Computed properties of PdHgIn4 (Imma)

PdHgIn4 was modelled from PdZnIn4 (P4/mmm; itself a constructed crystal) by replacing Zn by Hg, then rearranging the Hg and Pd atoms into a pattern of space group Imma.

r2SCAN: meta-GGA DFT (VASP), gave the structure
PBEsol: plane-wave DFT (VASP), relaxed for itself
PET-MAD-S 1.6: machine-learned potential, relaxed for itself

Computing times, on virtual CPUs of a shared Intel Xeon server
Method | k-points | One run
r2SCAN (VASP) | 5×5×5 | 9.4 min on 16 CPUs
PBEsol (VASP) | 5×5×5 | 4.2 min on 16 CPUs
PET-MAD-S 1.6 | n/a | under 1 s on 1 CPU
One run is the wall time to compute the 24-atom cell from scratch, at fixed geometry with those k-points, plus any analysis of its bands, orbitals and charges, which differs between methods.

The density of states is a broadened average over interpolated bands, and can be 20% or more from the value at the Fermi level itself.

data_PdHgIn4
_symmetry_space_group_name_H-M 'Imma'
_symmetry_Int_Tables_number 74
_cell_length_a 9.404
_cell_length_b 13.134
_cell_length_c 9.444
_cell_angle_alpha 90
_cell_angle_beta 90
_cell_angle_gamma 90
loop_
_atom_site_label
_atom_site_fract_x
_atom_site_fract_y
_atom_site_fract_z
Hg1 0.25 0.25 0.75
Hg2 0 0 0.5
Pd1 0.25 0.25 0.25
Pd2 0 0 0
In1 0 0.6169 0.2379
In2 0.2392 0.1244 0.0161
In3 0 0.1318 0.2432

At 0 K, PET-MAD-S 1.6 finds no imaginary vibration at the zone centre.

Property | Method and value
Formation energy (eV/atom) | r2SCAN gives −0.248, PBEsol gives −0.213, PET-MAD-S 1.6 gives −0.258
Volume per atom (Å³) | r2SCAN gives 24.30, PBEsol gives 23.81, PET-MAD-S 1.6 gives 23.99
Bulk modulus (GPa) | PET-MAD-S 1.6 gives 60
Density of states within 0.4 eV of E_F (states/eV per atom) | r2SCAN gives 0.34, PBEsol gives 0.35

It has no band gap in r2SCAN.